Relaxed structures: P-62m TaN(10-10) on Pnma Ni2Si(100)

5 cells of TaN(10-10) on 3 of Ni2Si(100), with [1-216] along [011]; the film is strained by +3.3% and −0.4% in the plane and −1.3% along its normal. The learned potential PET-MAD placed the film on the substrate, for up to three pairs of terminations. DFT then relaxed up to 6 Å on each side of the interface, with the rest of the substrate held and the rest of the film rigid, and the same atoms of each slab alone.

The strained slab of P-62m TaN(10-10) alone (45 N and 45 Ta atoms), relaxed in r2SCAN+rVV10:
90
Lattice="3.698 6.9961 0 -7.396 6.9961 0 0 0 25.6" pbc="T T F"
Ta -0.64 2.594 7.009
Ta -1.379 5.393 7.009
Ta -2.119 8.191 7.009
Ta -2.859 10.99 7.009
Ta -3.598 13.788 7.009
N -3.221 4.898 7.081
N 1.956 6.297 7.081
N -3.96 7.696 7.081
N 1.217 9.096 7.081
N -4.7 10.495 7.081
Ta -3.436 3.338 8.439
Ta 1.741 4.737 8.439
Ta -4.176 6.136 8.439
Ta 1.002 7.535 8.439
Ta -4.915 8.935 8.439
N 0.485 2.896 8.664
N -0.255 5.695 8.664
N -6.171 7.094 8.664
N -0.994 8.493 8.664
N -1.734 11.292 8.664
N -2.07 2.208 9.72
N -2.81 5.006 9.72
N 2.367 6.406 9.72
N -3.549 7.805 9.72
N -4.289 10.603 9.72
Ta -0.136 1.232 9.931
Ta -0.875 4.031 9.931
Ta -1.615 6.829 9.931
Ta -2.355 9.627 9.931
Ta -3.094 12.426 9.931
N 0.073 2.785 11.422
Ta -3.842 4.724 11.432
N -0.667 5.583 11.422
Ta 1.335 6.123 11.432
N -6.584 6.982 11.422
Ta -4.581 7.522 11.432
N -1.406 8.382 11.422
Ta 0.596 8.922 11.432
Ta -5.321 10.321 11.432
N -2.146 11.18 11.422
Ta -0.126 1.236 12.911
Ta -0.865 4.035 12.911
Ta -1.605 6.833 12.911
Ta -2.344 9.632 12.911
Ta -3.084 12.43 12.911
N -2.061 2.203 13.158
N -2.801 5.002 13.158
N 2.377 6.401 13.158
N -3.54 7.8 13.158
N -4.28 10.599 13.158
N 0.529 2.902 14.133
N -0.211 5.7 14.133
N -6.128 7.099 14.133
N -0.951 8.498 14.133
N -1.69 11.297 14.133
Ta -3.461 3.326 14.39
Ta 1.717 4.725 14.39
Ta -4.2 6.124 14.39
Ta 0.977 7.523 14.39
Ta -4.94 8.922 14.39
Ta -0.522 2.616 15.849
Ta -1.262 5.415 15.849
Ta -7.178 6.814 15.849
Ta -2.001 8.213 15.849
Ta -2.741 11.012 15.849
N -3.268 4.875 15.887
N 1.91 6.274 15.887
N -4.007 7.673 15.887
N 1.17 9.073 15.887
N -4.747 10.472 15.887
Ta 1.667 4.712 17.368
Ta -4.25 6.111 17.368
Ta 0.927 7.511 17.368
Ta -4.99 8.91 17.368
Ta 0.187 10.309 17.368
N 0.479 2.889 17.698
N -0.261 5.688 17.698
N -6.177 7.087 17.698
N -1 8.486 17.698
N -1.74 11.284 17.698
Ta -0.365 1.164 18.592
N -2.153 2.181 18.625
Ta -1.104 3.963 18.592
N -2.893 4.979 18.625
N 2.285 6.378 18.625
Ta -1.844 6.761 18.592
N -3.632 7.778 18.625
Ta -2.583 9.559 18.592
N -4.372 10.576 18.625
Ta -3.323 12.358 18.592

The interface (45 N, 60 Ni, 30 Si and 45 Ta atoms), relaxed in r2SCAN+rVV10:
180
Lattice="3.698 6.9961 0 -7.396 6.9961 0 0 0 38.4" pbc="T T F"
Ni -2.773 4.843 6.928
Ni 0.925 4.842 6.928
Ni -2.773 11.839 6.928
Ni -6.47 7.342 7.548
Ni -2.772 7.342 7.548
Ni 0.927 7.342 7.548
Si -2.771 2.627 7.581
Si 0.927 2.627 7.581
Si -4.62 6.073 7.633
Si -0.922 6.073 7.633
Si 2.776 6.073 7.633
Si -2.771 9.623 7.581
Ni -0.923 3.864 8.239
Ni -4.621 10.86 8.239
Ni -0.923 10.86 8.239
Ni -0.923 1.465 8.706
Ni -4.621 8.461 8.706
Ni -0.923 8.461 8.706
Ni -2.771 5.466 9.23
Ni 0.927 5.466 9.23
Ni -2.771 12.462 9.23
Ni -2.773 3.023 9.872
Ni 0.925 3.023 9.872
Si -6.469 7.728 9.909
Si -2.771 7.728 9.909
Si 0.927 7.728 9.909
Ni -2.773 10.019 9.872
Si -0.923 4.254 10.472
Si -4.621 11.25 10.472
Si -0.923 11.25 10.472
Ni -4.621 6.543 10.557
Ni -0.923 6.543 10.557
Ni 2.775 6.543 10.557
Ni -0.926 1.973 11.202
Ni -4.624 8.969 11.202
Ni -0.926 8.969 11.202
Ni -2.774 4.97 11.644
Ni 0.924 4.97 11.644
Ni -2.774 11.966 11.644
Ni -6.471 7.415 12.223
Ni -2.774 7.415 12.223
Ni 0.924 7.415 12.223
Si -2.773 2.7 12.41
Si 0.924 2.699 12.41
Si -2.773 9.696 12.41
Si -4.622 6.198 12.813
Si -0.924 6.198 12.813
Si 2.773 6.198 12.813
Ni -0.925 3.917 13
Ni -4.622 10.913 13
Ni -0.924 10.913 13
Ni -0.826 1.423 13.601
Ni -4.594 8.381 13.711
Ni -1.013 8.476 13.662
Ni -2.839 5.64 14.135
Ni 0.949 5.552 14.075
Ni -2.724 12.575 14.127
Ni 0.932 3.097 14.614
Si 0.961 7.843 14.628
Ni -2.855 3.145 14.695
Ni -2.78 10.063 14.693
Si -6.425 7.845 15.036
Si -0.952 4.367 15.248
Si -2.848 7.832 15.185
Si -4.576 11.329 15.205
Ni -0.93 6.648 15.292
Si -0.991 11.327 15.313
Ni 2.862 6.559 15.463
Ni -4.656 6.58 15.738
Ni -0.941 2.121 15.891
Ni -4.684 9.2 16.136
Ni -1.04 9.047 16.213
Ni 1.035 4.824 16.513
Ni -2.942 4.995 16.663
Ni 1.036 7.335 16.746
Ni -2.821 11.794 16.741
Si -2.796 2.701 17.219
Ni -6.486 7.196 17.303
Si 0.808 2.511 17.406
Si -0.698 6.152 17.426
Ni -0.97 3.955 17.642
Ni -2.615 7.346 17.574
Si -2.975 9.709 17.582
Si 2.696 6.101 17.843
Si -4.525 6.07 18.112
Ni -1.126 1.495 18.216
Ni -0.96 10.647 18.177
Ni -4.668 8.391 18.466
Ni -5.026 10.914 18.452
Ni 0.01 8.092 18.677
N -4.755 5.335 19.817
Ta -3.035 11.743 19.818
Ta -1.572 6.095 19.884
Ta -2.312 8.896 19.939
Ta 0.053 0.495 20.011
Ta -0.715 3.336 19.962
N 1.175 3.862 20.017
N 0.277 6.656 20.039
N -0.419 9.476 19.983
N -5.491 8.082 20.094
Ta -3.869 4.023 21.343
Ta 1.3 5.427 21.369
Ta -4.586 6.82 21.415
Ta 0.517 8.212 21.396
Ta -5.327 9.629 21.421
N -1.929 3.039 21.604
N -2.674 5.83 21.611
N 2.503 7.236 21.619
N -4.109 11.457 21.58
N -3.396 8.639 21.659
N 0.653 3.753 22.63
N -5.252 5.137 22.594
N -0.085 6.536 22.648
N -6.005 7.938 22.648
N -0.822 9.355 22.633
Ta -1.279 4.718 22.847
Ta -2.742 10.325 22.845
Ta -3.489 13.113 22.848
Ta -0.546 1.92 22.858
Ta -2.004 7.518 22.866
N -1.486 3.17 24.346
Ta -4.231 5.421 24.342
N -2.229 5.96 24.347
N 2.954 7.361 24.348
N -2.96 8.768 24.35
N -3.7 11.561 24.34
Ta 1.692 4.027 24.354
Ta 0.955 6.824 24.358
Ta -4.964 8.221 24.359
Ta 0.212 9.627 24.354
Ta -0.547 1.916 25.834
Ta -1.287 4.714 25.834
Ta -2.026 7.513 25.834
Ta -2.766 10.311 25.834
Ta -3.506 13.11 25.834
N 0.649 3.748 26.081
N -5.268 5.147 26.081
N -0.091 6.546 26.081
N -6.008 7.945 26.081
N -0.83 9.345 26.081
N -1.941 3.049 27.056
N -2.681 5.848 27.056
N 2.497 7.247 27.056
N -3.42 8.646 27.056
N -4.16 11.444 27.056
Ta -3.869 4.024 27.312
Ta 1.309 5.424 27.312
Ta -4.608 6.823 27.312
Ta 0.569 8.222 27.312
Ta -5.348 9.621 27.312
Ta -0.151 0.536 28.772
Ta -0.89 3.334 28.772
N 1.115 3.874 28.81
N -4.801 5.273 28.81
Ta -1.63 6.133 28.772
N 0.376 6.673 28.81
N -5.541 8.072 28.81
Ta -2.369 8.931 28.772
N -0.364 9.471 28.81
Ta -3.109 11.73 28.772
Ta -3.819 4.037 30.291
Ta 1.359 5.436 30.291
Ta -4.558 6.836 30.291
Ta 0.619 8.235 30.291
Ta -5.298 9.634 30.291
N -1.891 3.062 30.62
N -2.631 5.86 30.62
N 2.546 7.259 30.62
N -3.37 8.659 30.62
N -4.11 11.457 30.62
Ta -0.308 1.988 31.515
N 0.741 3.77 31.547
Ta -1.048 4.787 31.515
N -5.176 5.169 31.547
N 0.001 6.568 31.547
Ta -1.787 7.585 31.515
N -5.916 7.968 31.547
N -0.739 9.367 31.547
Ta -2.527 10.383 31.515
Ta -3.266 13.182 31.515

The interface (45 N, 60 Ni, 30 Si and 45 Ta atoms), relaxed in r2SCAN+rVV10:
180
Lattice="3.698 6.9961 0 -7.396 6.9961 0 0 0 38.4" pbc="T T F"
Ni -2.773 4.843 6.861
Ni 0.925 4.842 6.861
Ni -2.773 11.839 6.861
Si -2.771 2.627 7.514
Si 0.927 2.627 7.514
Ni -6.47 7.342 7.481
Ni -2.772 7.342 7.481
Ni 0.927 7.342 7.481
Si -2.771 9.623 7.514
Si -4.62 6.073 7.566
Si -0.922 6.073 7.566
Si 2.776 6.073 7.566
Ni -0.923 3.864 8.171
Ni -4.621 10.86 8.171
Ni -0.923 10.86 8.171
Ni -0.923 1.465 8.639
Ni -4.621 8.461 8.639
Ni -0.923 8.461 8.639
Ni -2.771 5.466 9.163
Ni 0.927 5.466 9.163
Ni -2.771 12.462 9.163
Ni -2.773 3.023 9.805
Ni 0.925 3.023 9.805
Si -6.469 7.728 9.842
Si -2.771 7.728 9.842
Si 0.927 7.728 9.842
Ni -2.773 10.019 9.805
Si -0.923 4.254 10.404
Si -4.621 11.25 10.404
Si -0.923 11.25 10.404
Ni -4.621 6.543 10.49
Ni -0.923 6.543 10.49
Ni 2.775 6.543 10.49
Ni -0.926 1.973 11.135
Ni -4.624 8.969 11.135
Ni -0.926 8.969 11.135
Ni -2.774 4.97 11.577
Ni 0.924 4.97 11.577
Ni -2.774 11.966 11.577
Ni -6.471 7.415 12.156
Ni -2.774 7.415 12.156
Ni 0.924 7.415 12.156
Si -2.773 2.7 12.343
Si 0.924 2.699 12.343
Si -2.773 9.696 12.343
Si -4.622 6.198 12.746
Si -0.924 6.198 12.746
Si 2.773 6.198 12.746
Ni -0.925 3.917 12.933
Ni -4.622 10.913 12.933
Ni -0.924 10.913 12.933
Ni -0.94 8.423 13.497
Ni -0.841 1.419 13.595
Ni -4.688 8.422 13.629
Ni 0.927 5.532 14.024
Ni -2.793 5.592 14.003
Ni -2.759 12.659 14.029
Ni -2.719 3.138 14.598
Ni 0.928 3.071 14.637
Ni -2.813 10.154 14.589
Si 0.946 7.814 14.668
Si -2.798 7.833 14.771
Si -6.486 7.813 15.063
Si -0.871 4.328 15.231
Si -4.618 11.341 15.203
Si -0.94 11.377 15.215
Ni -0.94 6.593 15.337
Ni -4.612 6.63 15.516
Ni 2.748 6.57 15.487
Ni -0.965 9.102 15.759
Ni -0.913 1.975 16.063
Ni -4.643 9.141 16.098
Ni -2.767 5.104 16.468
Ni -2.805 12.125 16.475
Ni 1.079 4.946 16.601
Ni 0.826 7.426 16.858
Si -2.938 2.935 16.989
Ni -2.715 7.492 17.036
Si -2.733 9.798 17.168
Ni -6.509 7.505 17.409
Si 1.137 2.817 17.606
Ni -0.87 3.811 17.552
Si -0.867 6.145 17.643
Si -4.524 6.343 17.814
Ni -1.032 11.128 17.836
Si 2.574 6.513 17.975
Ni -0.866 8.665 18.06
Ni -4.392 11.13 18.149
Ni -4.421 8.574 18.54
Ni 1.586 8.732 18.592
Ta -2.75 12.846 19.706
Ta 0.157 1.686 19.799
Ta -0.708 4.52 19.866
N 2.633 6.801 19.898
Ta -1.449 7.258 19.942
Ta -2.161 10.048 19.867
N -4.001 11.107 20.036
N -3.326 8.269 20.124
N -1.733 2.662 20.155
N -2.53 5.449 20.164
N 0.813 3.396 20.931
N 0.087 6.183 20.962
N -5.865 7.536 20.958
N -0.681 8.977 21.025
N -1.399 11.735 20.976
Ta 2.009 5.191 21.221
Ta 1.248 7.999 21.245
Ta -4.687 9.376 21.249
Ta -3.194 3.793 21.284
Ta -3.973 6.559 21.274
Ta -0.227 3.094 22.706
Ta -0.98 5.887 22.723
N 2.204 6.746 22.709
Ta -6.888 7.285 22.707
N -4.465 10.945 22.728
Ta -2.458 11.482 22.72
N -2.236 2.542 22.759
N -2.993 5.336 22.771
N -3.746 8.136 22.755
Ta -1.728 8.687 22.756
Ta -3.202 3.785 24.238
Ta 1.984 5.189 24.208
Ta -3.945 6.584 24.236
Ta 1.243 7.982 24.22
Ta -4.683 9.386 24.221
N 0.782 3.369 24.464
N 0.047 6.163 24.466
N -5.877 7.565 24.473
N -0.689 8.962 24.487
N -1.44 11.762 24.477
N -1.804 2.66 25.446
N -2.544 5.458 25.446
N 2.633 6.858 25.446
N -3.284 8.257 25.446
N -4.023 11.055 25.446
Ta 0.128 1.694 25.693
Ta -0.611 4.493 25.693
Ta -1.351 7.291 25.693
Ta -2.09 10.09 25.693
Ta -2.83 12.888 25.693
N 0.33 3.244 27.192
Ta -3.605 5.177 27.167
N -0.409 6.042 27.192
Ta 1.573 6.576 27.167
N -6.326 7.442 27.192
Ta -4.344 7.975 27.167
N -1.149 8.841 27.192
Ta 0.833 9.375 27.167
Ta -5.084 10.774 27.167
N -1.889 11.639 27.192
Ta 0.117 1.686 28.672
Ta -0.622 4.485 28.672
Ta -1.362 7.283 28.672
Ta -2.102 10.082 28.672
Ta -2.841 12.88 28.672
N -1.823 2.661 28.866
N -2.562 5.459 28.866
N 2.615 6.858 28.866
N -3.302 8.257 28.866
N -4.041 11.056 28.866
N 0.74 3.354 29.964
N 0.001 6.152 29.964
N -5.916 7.551 29.964
N -0.739 8.951 29.964
N -1.478 11.749 29.964
Ta -3.17 3.797 30.162
Ta 2.008 5.196 30.162
Ta -3.909 6.595 30.162
Ta 1.268 7.994 30.162
Ta -4.649 9.394 30.162
N -2.181 2.56 31.511
N -2.921 5.358 31.511
N 2.256 6.758 31.511
N -3.661 8.157 31.511
N -4.4 10.955 31.511
Ta -0.361 3.061 31.631
Ta -1.101 5.859 31.631
Ta -7.018 7.259 31.631
Ta -1.841 8.658 31.631
Ta -2.58 11.456 31.631

The strained slab of P-62m TaN(10-10) alone (45 N and 45 Ta atoms), relaxed in r2SCAN+rVV10:
90
Lattice="3.698 6.9961 0 -7.396 6.9961 0 0 0 25.6" pbc="T T F"
Ta -0.048 1.65 6.96
Ta -0.788 4.448 6.96
Ta -1.528 7.247 6.96
Ta -2.267 10.045 6.96
Ta -3.007 12.844 6.96
N -1.844 2.674 7.087
N -2.584 5.473 7.087
N 2.593 6.872 7.087
N -3.323 8.271 7.087
N -4.063 11.07 7.087
N 0.763 3.372 7.913
N 0.024 6.17 7.913
N -5.893 7.569 7.913
N -0.716 8.969 7.913
N -1.455 11.767 7.913
Ta -3.268 3.786 8.261
Ta 1.91 5.185 8.261
Ta -4.007 6.585 8.261
Ta 1.17 7.984 8.261
Ta -4.747 9.383 8.261
N -2.303 2.54 9.747
Ta -0.296 3.086 9.713
N -3.043 5.338 9.747
Ta -1.036 5.884 9.713
N 2.135 6.737 9.747
Ta -6.952 7.284 9.713
N -3.782 8.137 9.747
Ta -1.775 8.683 9.713
N -4.522 10.935 9.747
Ta -2.515 11.481 9.713
Ta -3.265 3.78 11.226
Ta 1.912 5.18 11.226
Ta -4.005 6.579 11.226
Ta 1.172 7.978 11.226
Ta -4.745 9.377 11.226
N 0.717 3.36 11.467
N -0.023 6.158 11.467
N -5.939 7.558 11.467
N -0.762 8.957 11.467
N -1.502 11.755 11.467
N -1.871 2.653 12.444
N -2.611 5.451 12.444
N 2.567 6.85 12.444
N -3.35 8.25 12.444
N -4.09 11.048 12.444
Ta 0.062 1.687 12.691
Ta -0.678 4.485 12.691
Ta -1.417 7.284 12.691
Ta -2.157 10.082 12.691
Ta -2.896 12.881 12.691
N 0.264 3.237 14.19
Ta -3.671 5.17 14.165
N -0.476 6.035 14.19
Ta 1.506 6.569 14.165
N -6.393 7.434 14.19
Ta -4.411 7.968 14.165
N -1.215 8.834 14.19
Ta 0.766 9.367 14.165
Ta -5.15 10.767 14.165
N -1.955 11.632 14.19
Ta 0.051 1.679 15.67
Ta -0.689 4.478 15.67
Ta -1.429 7.276 15.67
Ta -2.168 10.075 15.67
Ta -2.908 12.873 15.67
N -1.889 2.653 15.864
N -2.629 5.452 15.864
N 2.548 6.851 15.864
N -3.368 8.25 15.864
N -4.108 11.049 15.864
N 0.674 3.346 16.962
N -0.066 6.145 16.962
N -5.982 7.544 16.962
N -0.805 8.943 16.962
N -1.545 11.742 16.962
Ta -3.236 3.79 17.16
Ta 1.941 5.189 17.16
Ta -3.976 6.588 17.16
Ta 1.202 7.987 17.16
Ta -4.715 9.386 17.16
N -2.248 2.553 18.509
N -2.988 5.351 18.509
N 2.19 6.75 18.509
N -3.727 8.149 18.509
N -4.467 10.948 18.509
Ta -0.428 3.054 18.628
Ta -1.168 5.852 18.628
Ta -7.084 7.251 18.628
Ta -1.907 8.651 18.628
Ta -2.647 11.449 18.628
